Relaxed structures: P-3m1 Sb2Te(0001) on Pm-3m Sr3BiN(110)

10 cells of Sb2Te(0001) on 4 of Sr3BiN(110), with [1-100] along [1-10]; the film is strained by −1.5% and −3.4% in the plane and +4.0% along its normal. The learned potential PET-MAD placed the film on the substrate, for up to three pairs of terminations. DFT then relaxed up to 6 Å on each side of the interface, with the rest of the substrate held and the rest of the film rigid, and the same atoms of each slab alone.

The interface (24 Bi, 24 N, 60 Sb, 72 Sr and 30 Te atoms), relaxed in r2SCAN+rVV10:
210
Lattice="0 7.3668 0 -20.8365 0 0 0 0 53.76" pbc="T T F"
Sr -18.232 2.093 7.157
Sr -13.023 2.093 7.157
Sr -7.814 2.093 7.157
Sr -2.604 2.093 7.157
N -18.235 0.215 8.549
N -13.026 0.215 8.549
N -7.817 0.215 8.549
N -2.608 0.215 8.549
Sr -20.834 7.148 8.48
Sr -15.625 7.148 8.48
Sr -10.416 7.148 8.48
Sr -5.206 7.148 8.48
Bi -15.627 3.574 8.688
Bi -10.418 3.574 8.688
Bi -5.208 3.574 8.688
Bi 0.001 3.574 8.688
Sr -18.229 5.397 10.216
Sr -13.02 5.397 10.216
Sr -7.811 5.397 10.216
Sr -2.602 5.397 10.216
Sr -18.231 1.712 10.565
Sr -13.022 1.712 10.565
Sr -7.813 1.712 10.565
Sr -2.604 1.712 10.565
Bi -15.627 0 12.243
Bi -10.418 0 12.243
Bi -5.209 0 12.243
Bi 0 0 12.243
N -18.232 3.683 12.243
Sr -15.627 3.683 12.243
N -13.023 3.683 12.243
Sr -10.418 3.683 12.243
N -7.814 3.683 12.243
Sr -5.209 3.683 12.243
N -2.605 3.683 12.243
Sr 0 3.683 12.243
Sr -18.232 1.842 14.085
Sr -13.023 1.842 14.085
Sr -7.814 1.842 14.085
Sr -2.605 1.842 14.085
Sr -18.232 5.525 14.085
Sr -13.023 5.525 14.085
Sr -7.814 5.525 14.085
Sr -2.605 5.525 14.085
N -18.232 0 15.926
Sr -15.627 0 15.926
N -13.023 0 15.926
Sr -10.418 0 15.926
N -7.814 0 15.926
Sr -5.209 0 15.926
N -2.605 0 15.926
Sr 0 0 15.926
Bi -15.627 3.683 15.926
Bi -10.418 3.683 15.926
Bi -5.209 3.683 15.926
Bi 0 3.683 15.926
Sr -18.232 1.842 17.768
Sr -13.023 1.842 17.768
Sr -7.814 1.842 17.768
Sr -2.605 1.842 17.768
Sr -18.232 5.525 17.768
Sr -13.023 5.525 17.768
Sr -7.814 5.525 17.768
Sr -2.605 5.525 17.768
Bi -15.627 0 19.61
Bi -10.418 0 19.61
Bi -5.209 0 19.61
Bi 0 0 19.61
N -18.232 3.683 19.61
Sr -15.627 3.683 19.61
N -13.023 3.683 19.61
Sr -10.418 3.683 19.61
N -7.814 3.683 19.61
Sr -5.209 3.683 19.61
N -2.605 3.683 19.61
Sr 0 3.683 19.61
Sr -18.232 1.842 21.451
Sr -13.023 1.842 21.451
Sr -7.814 1.842 21.451
Sr -2.605 1.842 21.451
Sr -18.232 5.525 21.451
Sr -13.023 5.525 21.451
Sr -7.814 5.525 21.451
Sr -2.605 5.525 21.451
N -18.23 0.001 23.241
Bi -15.62 3.642 23.247
Bi -5.215 3.638 23.243
Bi 0.001 3.631 23.238
N -2.605 7.366 23.238
Sr -15.625 0.032 23.297
N -13.021 0.014 23.26
Sr -10.418 0.04 23.297
N -7.815 0.011 23.255
Sr -5.21 0.029 23.292
Sr 0 0.022 23.286
Bi -10.419 3.649 23.25
Sr -18.23 5.383 25.002
Sr -13.021 5.401 25.005
Sr -7.813 5.396 25.001
Sr -2.606 5.379 25.002
Sr -18.227 1.735 25.336
Sr -2.608 1.727 25.331
Sr -7.814 1.774 25.343
Sr -13.02 1.785 25.35
Bi -15.678 7.25 26.789
Bi -5.158 7.239 26.777
Bi -0.009 7.215 26.761
Bi -10.405 7.281 26.798
N -18.244 3.841 26.92
N -2.596 3.83 26.914
N -13.024 3.921 26.974
N -7.805 3.904 26.96
Sr -0.002 3.381 27.215
Sr -5.197 3.43 27.28
Sr -15.639 3.454 27.306
Sr -10.409 3.485 27.373
Sr -18.32 5.754 28.447
Sr -7.747 5.913 28.399
Sr -13.058 5.955 28.398
Sr -2.543 5.729 28.455
Te -4.49 4.195 30.735
Te -0.079 4.311 30.653
Te -10.55 0.468 30.835
Te -16.566 4.154 30.774
Te -14.66 0.544 30.864
Te -6.411 0.583 30.875
Te -18.844 0.692 30.874
Te -2.219 0.71 30.865
Te -8.6 4.089 30.933
Te -12.528 4.085 30.975
Sb -18.861 5.596 32.549
Sb -2.205 5.615 32.546
Sb -0.115 1.91 32.607
Sb -14.672 5.474 32.597
Sb -6.401 5.499 32.574
Sb -12.6 1.644 32.703
Sb -8.482 1.672 32.703
Sb -16.764 1.8 32.68
Sb -4.301 1.835 32.662
Sb -10.542 5.437 32.671
Te -0.119 6.746 34.435
Te -4.274 6.721 34.51
Te -6.385 3.047 34.631
Te -18.861 3.069 34.578
Te -2.207 3.075 34.574
Te -16.803 6.718 34.557
Te -14.691 3.045 34.654
Te -10.538 3.042 34.691
Te -12.631 6.705 34.691
Te -8.437 6.709 34.673
Sb -18.871 0.617 36.654
Sb -14.703 0.617 36.654
Sb -10.536 0.617 36.654
Sb -6.369 0.617 36.654
Sb -2.201 0.617 36.654
Sb -16.787 4.3 36.654
Sb -12.62 4.3 36.654
Sb -8.452 4.3 36.654
Sb -4.285 4.3 36.654
Sb -0.118 4.3 36.654
Te -16.788 1.855 38.397
Te -12.621 1.855 38.397
Te -8.453 1.855 38.397
Te -4.286 1.855 38.397
Te -0.119 1.855 38.397
Te -18.872 5.538 38.397
Te -14.704 5.538 38.397
Te -10.537 5.538 38.397
Te -6.37 5.538 38.397
Te -2.203 5.538 38.397
Sb -18.871 3.058 41.097
Sb -14.704 3.058 41.097
Sb -10.536 3.058 41.097
Sb -6.369 3.058 41.097
Sb -2.202 3.058 41.097
Sb -16.787 6.741 41.097
Sb -12.62 6.741 41.097
Sb -8.453 6.741 41.097
Sb -4.285 6.741 41.097
Sb -0.118 6.741 41.097
Sb -18.871 0.618 42.661
Sb -14.704 0.618 42.661
Sb -10.537 0.618 42.661
Sb -6.369 0.618 42.661
Sb -2.202 0.618 42.661
Sb -16.788 4.302 42.661
Sb -12.62 4.302 42.661
Sb -8.453 4.302 42.661
Sb -4.286 4.302 42.661
Sb -0.118 4.302 42.661
Sb -16.786 1.879 45.033
Sb -12.618 1.879 45.033
Sb -8.451 1.879 45.033
Sb -4.284 1.879 45.033
Sb -0.117 1.879 45.033
Sb -18.869 5.563 45.033
Sb -14.702 5.563 45.033
Sb -10.535 5.563 45.033
Sb -6.367 5.563 45.033
Sb -2.2 5.563 45.033
Sb -18.869 3.121 46.598
Sb -14.702 3.121 46.598
Sb -10.535 3.121 46.598
Sb -6.367 3.121 46.598
Sb -2.2 3.121 46.598
Sb -16.786 6.805 46.598
Sb -12.618 6.805 46.598
Sb -8.451 6.805 46.598
Sb -4.284 6.805 46.598
Sb -0.116 6.805 46.598

The strained slab of P-3m1 Sb2Te(0001) alone (60 Sb and 30 Te atoms), relaxed in r2SCAN+rVV10:
90
Lattice="0 7.3668 0 -20.8365 0 0 0 0 28.8" pbc="T T F"
Te -18.869 0.578 6.558
Te -14.701 0.578 6.558
Te -10.534 0.578 6.558
Te -6.367 0.578 6.558
Te -2.199 0.578 6.558
Te -16.785 4.262 6.558
Te -12.618 4.262 6.558
Te -8.45 4.262 6.558
Te -4.283 4.262 6.558
Te -0.116 4.262 6.558
Sb -16.784 1.817 8.273
Sb -12.617 1.817 8.273
Sb -8.45 1.817 8.273
Sb -4.282 1.817 8.273
Sb -0.115 1.817 8.273
Sb -18.868 5.5 8.273
Sb -14.701 5.5 8.273
Sb -10.533 5.5 8.273
Sb -6.366 5.5 8.273
Sb -2.199 5.5 8.273
Te -18.869 3.061 10.285
Te -14.702 3.061 10.285
Te -10.534 3.061 10.285
Te -6.367 3.061 10.285
Te -2.2 3.061 10.285
Te -16.785 6.745 10.285
Te -12.618 6.745 10.285
Te -8.451 6.745 10.285
Te -4.284 6.745 10.285
Te -0.116 6.745 10.285
Sb -18.869 0.63 12.285
Sb -14.701 0.63 12.285
Sb -10.534 0.63 12.285
Sb -6.367 0.63 12.285
Sb -2.2 0.63 12.285
Sb -16.785 4.313 12.285
Sb -12.618 4.313 12.285
Sb -8.45 4.313 12.285
Sb -4.283 4.313 12.285
Sb -0.116 4.313 12.285
Te -16.786 1.868 14.028
Te -12.619 1.868 14.028
Te -8.451 1.868 14.028
Te -4.284 1.868 14.028
Te -0.117 1.868 14.028
Te -18.87 5.551 14.028
Te -14.703 5.551 14.028
Te -10.535 5.551 14.028
Te -6.368 5.551 14.028
Te -2.201 5.551 14.028
Sb -18.869 3.071 16.728
Sb -14.702 3.071 16.728
Sb -10.535 3.071 16.728
Sb -6.367 3.071 16.728
Sb -2.2 3.071 16.728
Sb -16.785 6.754 16.728
Sb -12.618 6.754 16.728
Sb -8.451 6.754 16.728
Sb -4.284 6.754 16.728
Sb -0.116 6.754 16.728
Sb -18.869 0.631 18.291
Sb -14.702 0.631 18.291
Sb -10.535 0.631 18.291
Sb -6.367 0.631 18.291
Sb -2.2 0.631 18.291
Sb -16.786 4.315 18.291
Sb -12.619 4.315 18.291
Sb -8.451 4.315 18.291
Sb -4.284 4.315 18.291
Sb -0.117 4.315 18.291
Sb -16.784 1.892 20.664
Sb -12.617 1.892 20.664
Sb -8.449 1.892 20.664
Sb -4.282 1.892 20.664
Sb -0.115 1.892 20.664
Sb -18.867 5.576 20.664
Sb -14.7 5.576 20.664
Sb -10.533 5.576 20.664
Sb -6.365 5.576 20.664
Sb -2.198 5.576 20.664
Sb -18.867 3.134 22.229
Sb -14.7 3.134 22.229
Sb -10.533 3.134 22.229
Sb -6.365 3.134 22.229
Sb -2.198 3.134 22.229
Sb -16.784 6.818 22.229
Sb -12.616 6.818 22.229
Sb -8.449 6.818 22.229
Sb -4.282 6.818 22.229
Sb -0.115 6.818 22.229

The interface (24 Bi, 24 N, 60 Sb, 72 Sr and 30 Te atoms), relaxed in r2SCAN+rVV10:
210
Lattice="0 7.3668 0 -20.8365 0 0 0 0 53.76" pbc="T T F"
Sr -18.232 2.093 7.184
Sr -13.023 2.093 7.184
Sr -7.814 2.093 7.184
Sr -2.604 2.093 7.184
Sr -20.834 7.148 8.508
Sr -15.625 7.148 8.508
Sr -10.416 7.148 8.508
Sr -5.206 7.148 8.508
N -18.235 0.215 8.577
N -13.026 0.215 8.577
N -7.817 0.215 8.577
N -2.608 0.215 8.577
Bi -15.627 3.574 8.715
Bi -10.418 3.574 8.715
Bi -5.208 3.574 8.715
Bi 0.001 3.574 8.715
Sr -18.229 5.397 10.244
Sr -13.02 5.397 10.244
Sr -7.811 5.397 10.244
Sr -2.602 5.397 10.244
Sr -18.231 1.712 10.593
Sr -13.022 1.712 10.593
Sr -7.813 1.712 10.593
Sr -2.604 1.712 10.593
Bi -15.627 0 12.271
Bi -10.418 0 12.271
Bi -5.209 0 12.271
Bi 0 0 12.271
N -18.232 3.683 12.271
Sr -15.627 3.683 12.271
N -13.023 3.683 12.271
Sr -10.418 3.683 12.271
N -7.814 3.683 12.271
Sr -5.209 3.683 12.271
N -2.605 3.683 12.271
Sr 0 3.683 12.271
Sr -18.232 1.842 14.112
Sr -13.023 1.842 14.112
Sr -7.814 1.842 14.112
Sr -2.605 1.842 14.112
Sr -18.232 5.525 14.112
Sr -13.023 5.525 14.112
Sr -7.814 5.525 14.112
Sr -2.605 5.525 14.112
N -18.232 0 15.954
Sr -15.627 0 15.954
N -13.023 0 15.954
Sr -10.418 0 15.954
N -7.814 0 15.954
Sr -5.209 0 15.954
N -2.605 0 15.954
Sr 0 0 15.954
Bi -15.627 3.683 15.954
Bi -10.418 3.683 15.954
Bi -5.209 3.683 15.954
Bi 0 3.683 15.954
Sr -18.232 1.842 17.796
Sr -13.023 1.842 17.796
Sr -7.814 1.842 17.796
Sr -2.605 1.842 17.796
Sr -18.232 5.525 17.796
Sr -13.023 5.525 17.796
Sr -7.814 5.525 17.796
Sr -2.605 5.525 17.796
Bi -15.627 0 19.637
Bi -10.418 0 19.637
Bi -5.209 0 19.637
Bi 0 0 19.637
N -18.232 3.683 19.637
Sr -15.627 3.683 19.637
N -13.023 3.683 19.637
Sr -10.418 3.683 19.637
N -7.814 3.683 19.637
Sr -5.209 3.683 19.637
N -2.605 3.683 19.637
Sr 0 3.683 19.637
Sr -18.232 1.842 21.479
Sr -13.023 1.842 21.479
Sr -7.814 1.842 21.479
Sr -2.605 1.842 21.479
Sr -18.232 5.525 21.479
Sr -13.023 5.525 21.479
Sr -7.814 5.525 21.479
Sr -2.605 5.525 21.479
N -18.23 0 23.271
Sr -15.627 0.023 23.306
N -13.026 0.001 23.271
Sr -10.419 0.031 23.319
N -7.817 0.01 23.286
Sr -5.21 0.038 23.333
N -2.602 0.01 23.285
Sr 0 0.03 23.318
Bi -15.627 3.631 23.27
Bi -10.418 3.636 23.278
Bi -5.21 3.642 23.285
Bi -0.001 3.635 23.277
Sr -18.23 5.377 25.013
Sr -13.024 5.378 25.013
Sr -7.819 5.39 25.014
Sr -2.6 5.389 25.014
Sr -18.229 1.728 25.348
Sr -13.026 1.73 25.348
Sr -7.82 1.767 25.38
Sr -2.598 1.764 25.376
Bi -20.776 7.246 26.819
Bi -15.63 7.23 26.801
Bi -10.479 7.248 26.821
Bi -5.207 7.263 26.839
N -18.214 3.842 26.943
N -13.043 3.845 26.945
N -7.833 3.906 26.984
N -2.584 3.904 26.982
Sr -15.629 3.397 27.224
Sr -20.804 3.444 27.289
Sr -10.453 3.447 27.297
Sr -5.206 3.493 27.334
Sr -18.165 5.76 28.435
Sr -13.097 5.766 28.434
Sr -7.874 5.9 28.401
Sr -2.539 5.894 28.402
Sb -17.755 0.833 30.807
Sb -13.558 0.83 30.809
Sb -15.652 4.372 30.782
Sb -9.352 0.71 30.913
Sb -1.125 0.718 30.907
Sb -19.986 4.314 30.909
Sb -11.325 4.308 30.921
Sb -5.243 0.637 30.98
Sb -3.267 4.255 31.143
Sb -7.223 4.253 31.152
Sb -17.768 5.672 32.3
Sb -13.544 5.67 32.306
Sb -15.657 1.951 32.419
Sb -19.848 1.889 32.475
Sb -11.466 1.882 32.482
Sb -9.364 5.632 32.533
Sb -1.118 5.633 32.518
Sb -7.309 1.812 32.631
Sb -3.172 1.813 32.624
Sb -5.241 5.622 32.682
Sb -17.744 3.181 34.872
Sb -13.572 3.181 34.872
Sb -9.403 3.185 34.873
Sb -5.24 3.184 34.881
Sb -1.076 3.184 34.871
Sb -19.83 6.854 34.865
Sb -15.657 6.859 34.853
Sb -11.486 6.853 34.867
Sb -7.323 6.855 34.899
Sb -3.156 6.855 34.898
Sb -17.741 0.731 36.439
Sb -13.574 0.731 36.439
Sb -9.407 0.731 36.439
Sb -5.239 0.731 36.439
Sb -1.072 0.731 36.439
Sb -19.825 4.415 36.439
Sb -15.658 4.415 36.439
Sb -11.49 4.415 36.439
Sb -7.323 4.415 36.439
Sb -3.156 4.415 36.439
Te -19.825 1.93 39.143
Te -15.657 1.93 39.143
Te -11.49 1.93 39.143
Te -7.323 1.93 39.143
Te -3.155 1.93 39.143
Te -17.741 5.613 39.143
Te -13.574 5.613 39.143
Te -9.406 5.613 39.143
Te -5.239 5.613 39.143
Te -1.072 5.613 39.143
Sb -17.74 3.166 40.885
Sb -13.573 3.166 40.885
Sb -9.406 3.166 40.885
Sb -5.238 3.166 40.885
Sb -1.071 3.166 40.885
Sb -19.824 6.849 40.885
Sb -15.657 6.849 40.885
Sb -11.489 6.849 40.885
Sb -7.322 6.849 40.885
Sb -3.155 6.849 40.885
Te -17.741 0.74 42.86
Te -13.573 0.74 42.86
Te -9.406 0.74 42.86
Te -5.239 0.74 42.86
Te -1.071 0.74 42.86
Te -19.824 4.423 42.86
Te -15.657 4.423 42.86
Te -11.49 4.423 42.86
Te -7.322 4.423 42.86
Te -3.155 4.423 42.86
Sb -19.818 1.99 44.873
Sb -15.651 1.99 44.873
Sb -11.484 1.99 44.873
Sb -7.316 1.99 44.873
Sb -3.149 1.99 44.873
Sb -17.735 5.673 44.873
Sb -13.567 5.673 44.873
Sb -9.4 5.673 44.873
Sb -5.233 5.673 44.873
Sb -1.065 5.673 44.873
Te -17.739 3.23 46.599
Te -13.572 3.23 46.599
Te -9.405 3.23 46.599
Te -5.237 3.23 46.599
Te -1.07 3.23 46.599
Te -19.823 6.914 46.599
Te -15.656 6.914 46.599
Te -11.488 6.914 46.599
Te -7.321 6.914 46.599
Te -3.154 6.914 46.599

The strained slab of P-3m1 Sb2Te(0001) alone (60 Sb and 30 Te atoms), relaxed in r2SCAN+rVV10:
90
Lattice="0 7.3668 0 -20.8365 0 0 0 0 28.8" pbc="T T F"
Sb -17.745 0.704 6.578
Sb -13.579 0.705 6.58
Sb -9.41 0.704 6.581
Sb -5.241 0.704 6.58
Sb -1.074 0.706 6.578
Sb -19.828 4.388 6.578
Sb -15.662 4.389 6.579
Sb -11.495 4.388 6.58
Sb -7.325 4.389 6.581
Sb -3.156 4.388 6.579
Sb -19.827 1.937 8.134
Sb -15.663 1.937 8.134
Sb -11.495 1.936 8.135
Sb -7.325 1.936 8.135
Sb -3.157 1.936 8.134
Sb -17.746 5.62 8.134
Sb -13.579 5.62 8.134
Sb -9.411 5.619 8.135
Sb -5.239 5.619 8.135
Sb -1.073 5.621 8.134
Sb -17.744 3.195 10.511
Sb -13.577 3.195 10.51
Sb -9.41 3.195 10.51
Sb -5.242 3.195 10.511
Sb -1.075 3.195 10.51
Sb -19.828 6.879 10.511
Sb -15.661 6.879 10.51
Sb -11.494 6.878 10.51
Sb -7.326 6.878 10.51
Sb -3.158 6.879 10.511
Sb -17.744 0.745 12.069
Sb -13.577 0.745 12.069
Sb -9.41 0.745 12.069
Sb -5.242 0.745 12.069
Sb -1.075 0.745 12.069
Sb -19.828 4.428 12.069
Sb -15.661 4.428 12.069
Sb -11.493 4.428 12.069
Sb -7.326 4.428 12.069
Sb -3.159 4.428 12.069
Te -19.828 1.943 14.772
Te -15.66 1.943 14.772
Te -11.493 1.943 14.772
Te -7.326 1.943 14.772
Te -3.159 1.943 14.772
Te -17.744 5.627 14.772
Te -13.577 5.627 14.772
Te -9.409 5.627 14.772
Te -5.242 5.627 14.772
Te -1.075 5.627 14.772
Sb -17.743 3.179 16.514
Sb -13.576 3.179 16.514
Sb -9.409 3.179 16.514
Sb -5.241 3.179 16.514
Sb -1.074 3.179 16.514
Sb -19.827 6.862 16.514
Sb -15.66 6.862 16.514
Sb -11.492 6.862 16.514
Sb -7.325 6.862 16.514
Sb -3.158 6.862 16.514
Te -17.744 0.753 18.489
Te -13.576 0.753 18.489
Te -9.409 0.753 18.489
Te -5.242 0.753 18.489
Te -1.074 0.753 18.489
Te -19.827 4.436 18.489
Te -15.66 4.436 18.489
Te -11.493 4.436 18.489
Te -7.325 4.436 18.489
Te -3.158 4.436 18.489
Sb -19.821 2.003 20.503
Sb -15.654 2.003 20.503
Sb -11.487 2.003 20.503
Sb -7.32 2.003 20.503
Sb -3.152 2.003 20.503
Sb -17.738 5.686 20.503
Sb -13.57 5.686 20.503
Sb -9.403 5.686 20.503
Sb -5.236 5.686 20.503
Sb -1.069 5.686 20.503
Te -17.742 3.244 22.229
Te -13.575 3.244 22.229
Te -9.408 3.244 22.229
Te -5.24 3.244 22.229
Te -1.073 3.244 22.229
Te -19.826 6.927 22.229
Te -15.659 6.927 22.229
Te -11.491 6.927 22.229
Te -7.324 6.927 22.229
Te -3.157 6.927 22.229
